Relaxed structures from a DFT study of Pb on In's site in free-standing monolayer InSe

They can include metastable forms and reference structures, such as a clean host or a free molecule. Learned potentials proposed many of the starting structures, and made any amorphous part.

A slab (In71PbSe72, net moment 1 μB), relaxed in rev-vdW-DF2:
144
Lattice="24.2958 0 0 -12.1479 21.0408 0 0 0 21" pbc="T T F"
Se 0.002 2.434 7.705
Se -10.038 19.825 7.709
Se 10.038 19.823 7.71
Se 4.044 2.335 7.814
Se 8.098 2.34 7.789
Se 12.147 2.338 7.788
Se 16.197 2.339 7.785
Se 20.252 2.334 7.809
Se 6.076 5.843 7.788
Se 10.123 5.845 7.784
Se 14.172 5.845 7.781
Se 18.221 5.843 7.782
Se -2.029 5.85 7.8
Se 2.03 5.85 7.803
Se -4.049 9.356 7.78
Se 0 9.354 7.788
Se 4.049 9.355 7.784
Se 8.098 9.351 7.786
Se 12.148 9.351 7.78
Se 16.197 9.351 7.782
Se -6.07 12.856 7.78
Se -2.024 12.859 7.788
Se 2.024 12.858 7.789
Se 6.07 12.855 7.782
Se 10.124 12.858 7.782
Se 14.171 12.859 7.781
Se -8.095 16.359 7.8
Se -4.047 16.365 7.789
Se -0.001 16.365 7.79
Se 4.046 16.364 7.788
Se 8.093 16.358 7.799
Se 12.148 16.373 7.808
Se -6.066 19.873 7.805
Se -2.021 19.87 7.786
Se 2.02 19.87 7.784
Se 6.065 19.871 7.8
In 0 0.001 8.837
In 8.111 0.003 9.082
In 12.148 -0.001 9.077
In 16.185 0.003 9.078
In -2.016 3.511 9.086
In 2.016 3.512 9.089
In 6.08 3.51 9.085
In 10.124 3.509 9.077
In 14.172 3.509 9.074
In 18.216 3.51 9.079
In 0 7.02 9.083
In 4.058 7.022 9.08
In 8.101 7.013 9.076
In 12.148 7.014 9.072
In 16.196 7.013 9.071
In 20.238 7.022 9.075
In -6.074 10.521 9.071
In -2.027 10.521 9.076
In 2.026 10.521 9.078
In 6.073 10.521 9.074
In 10.125 10.52 9.072
In 14.171 10.52 9.07
In -4.05 14.025 9.076
In 0 14.027 9.079
In 4.049 14.025 9.077
In 8.095 14.015 9.076
In 12.148 14.022 9.077
In 16.2 14.015 9.075
In -10.114 17.537 9.086
In -6.068 17.53 9.085
In -2.024 17.535 9.079
In 2.023 17.535 9.078
In 6.067 17.53 9.083
In 10.113 17.534 9.086
In -8.096 21.032 9.091
In 8.093 21.031 9.088
In 8.118 0.004 11.886
In 12.148 0 11.883
In 16.178 0.004 11.883
In -2.019 3.533 11.898
In 2.02 3.532 11.902
In 6.08 3.511 11.89
In 10.124 3.51 11.884
In 14.172 3.51 11.881
In 18.217 3.51 11.885
In 0 7.027 11.889
In 4.062 7.03 11.884
In 8.102 7.013 11.882
In 12.148 7.014 11.878
In 16.195 7.013 11.878
In 20.235 7.029 11.88
In -6.073 10.521 11.877
In -2.026 10.523 11.883
In 2.026 10.522 11.885
In 6.074 10.521 11.881
In 10.125 10.519 11.879
In 14.171 10.519 11.877
In -4.048 14.025 11.884
In 0 14.027 11.884
In 4.048 14.024 11.884
In 8.092 14.009 11.881
In 12.148 14.022 11.883
In 16.205 14.009 11.88
In -10.098 17.527 11.899
In -6.063 17.528 11.89
In -2.022 17.535 11.886
In 2.021 17.535 11.885
In 6.062 17.527 11.889
In 10.099 17.528 11.899
In -8.08 21.024 11.904
In 8.082 21.023 11.9
Pb -0.001 -0.001 11.969
Se 4.048 2.338 13.169
Se 8.104 2.341 13.179
Se 12.149 2.34 13.171
Se 16.194 2.341 13.174
Se 20.249 2.337 13.164
Se 6.078 5.849 13.178
Se 10.126 5.847 13.172
Se 14.172 5.847 13.17
Se 18.218 5.848 13.172
Se -2.037 5.873 13.173
Se 2.037 5.873 13.175
Se -4.053 9.361 13.175
Se 0 9.362 13.178
Se 4.053 9.361 13.179
Se 8.1 9.352 13.168
Se 12.149 9.35 13.168
Se 16.197 9.352 13.165
Se -6.068 12.85 13.175
Se -2.024 12.858 13.174
Se 2.023 12.859 13.174
Se 6.068 12.851 13.177
Se 10.124 12.854 13.172
Se 14.173 12.854 13.171
Se -8.081 16.34 13.173
Se 8.081 16.34 13.172
Se -4.041 16.359 13.179
Se 0 16.363 13.175
Se 4.04 16.36 13.178
Se 12.148 16.368 13.162
Se -6.044 19.869 13.177
Se -2.015 19.87 13.18
Se 2.016 19.87 13.179
Se 6.044 19.869 13.173
Se -0.001 2.49 13.291
Se -9.993 19.794 13.294
Se 9.993 19.796 13.295

A slab (In71PbSe72, charge -1), relaxed in rev-vdW-DF2:
144
Lattice="24.2958 0 0 -12.1479 21.0408 0 0 0 21" pbc="T T F"
Se 10.122 5.844 7.648
Se 14.173 5.844 7.647
Se -4.048 9.352 7.644
Se 4.047 9.351 7.644
Se 12.148 9.352 7.647
Se -6.073 12.86 7.644
Se 6.073 12.86 7.644
Se -2.026 19.871 7.644
Se 2.025 19.871 7.644
Se 0 2.323 7.69
Se 4.023 2.323 7.741
Se 8.086 2.343 7.661
Se 12.148 2.341 7.651
Se 16.209 2.343 7.66
Se 20.273 2.324 7.739
Se -2.022 5.83 7.701
Se 2.022 5.829 7.702
Se 6.072 5.832 7.661
Se 18.223 5.832 7.66
Se 0 9.344 7.664
Se 8.101 9.35 7.651
Se 16.195 9.35 7.651
Se -2.026 12.858 7.654
Se 2.026 12.858 7.654
Se 10.133 12.866 7.66
Se 14.162 12.866 7.66
Se -8.11 16.375 7.7
Se -4.056 16.369 7.664
Se 0 16.367 7.654
Se 4.056 16.369 7.663
Se 8.11 16.374 7.699
Se 12.148 16.395 7.737
Se -10.136 19.88 7.687
Se -6.089 19.878 7.701
Se 6.088 19.878 7.699
Se 10.135 19.879 7.684
In 8.101 0.002 8.949
In 16.194 0.002 8.948
In 10.117 3.506 8.939
In 14.178 3.506 8.939
In -4.053 7.016 8.948
In 4.052 7.016 8.949
In 8.094 7.009 8.939
In 12.148 7.014 8.935
In 16.201 7.009 8.939
In -6.071 10.522 8.931
In -2.027 10.517 8.943
In 2.027 10.517 8.943
In 6.071 10.522 8.931
In 10.125 10.526 8.939
In 14.17 10.526 8.939
In -4.054 14.027 8.943
In 0 14.027 8.94
In 4.054 14.028 8.942
In 8.099 14.024 8.947
In 16.197 14.024 8.948
In -2.027 17.538 8.943
In 2.027 17.538 8.942
In 0 21.037 8.931
In -1.972 3.485 9.01
In 1.972 3.485 9.011
In 6.061 3.5 8.975
In 18.234 3.5 8.973
In 0 7.011 8.978
In 12.148 14.041 8.973
In -6.077 17.536 8.977
In 6.077 17.536 8.976
In -10.116 17.591 9.007
In 10.116 17.591 9.005
In -8.145 21.006 9.009
In 8.144 21.007 9.006
In 12.146 21.038 9.22
In 10.12 3.509 11.745
In 14.176 3.509 11.745
In 8.099 7.01 11.745
In 12.148 7.014 11.74
In 16.197 7.01 11.745
In -6.072 10.522 11.736
In -2.028 10.523 11.75
In 2.028 10.524 11.75
In 6.072 10.523 11.736
In 10.127 10.523 11.745
In 14.169 10.522 11.745
In -8.081 13.996 11.75
In -4.049 14.023 11.75
In 0 14.028 11.745
In 4.05 14.024 11.749
In 8.082 13.997 11.75
In -2.021 17.536 11.75
In 2.022 17.536 11.75
In 0 21.039 11.737
In 8.134 0.001 11.751
In 16.163 0.001 11.75
In -1.994 3.546 11.824
In 1.993 3.546 11.825
In 6.064 3.501 11.779
In 18.231 3.502 11.778
In -4.068 7.046 11.75
In 0 7.027 11.785
In 4.068 7.046 11.751
In 12.148 14.038 11.777
In -10.077 17.542 11.821
In -6.064 17.528 11.784
In 6.065 17.529 11.783
In 10.078 17.543 11.819
In -8.083 20.996 11.824
In 8.084 20.997 11.82
Pb 0.004 0.007 12.385
Se 8.111 2.34 13.048
Se 12.148 2.338 13.026
Se 16.185 2.34 13.047
Se 10.128 5.847 13.034
Se 14.168 5.847 13.033
Se 6.082 5.855 13.048
Se 18.213 5.855 13.047
Se 12.148 9.346 13.033
Se -4.06 9.377 13.045
Se 0 9.38 13.049
Se 4.06 9.378 13.045
Se 8.099 9.352 13.026
Se 16.197 9.352 13.026
Se -6.058 12.837 13.045
Se 6.058 12.838 13.044
Se 10.119 12.846 13.046
Se 14.177 12.846 13.046
Se -2.021 12.861 13.036
Se 2.022 12.861 13.036
Se -4.026 16.352 13.049
Se 0 16.362 13.036
Se 4.027 16.352 13.048
Se -1.998 19.869 13.045
Se 1.999 19.869 13.045
Se 4.046 2.336 13.068
Se 20.249 2.336 13.067
Se -2.065 5.923 13.062
Se 2.065 5.923 13.062
Se -8.053 16.293 13.06
Se 8.055 16.295 13.059
Se 12.148 16.369 13.066
Se -5.989 19.868 13.061
Se 5.991 19.869 13.06
Se 9.777 19.672 13.346
Se -0.001 2.753 13.356
Se -9.772 19.667 13.352
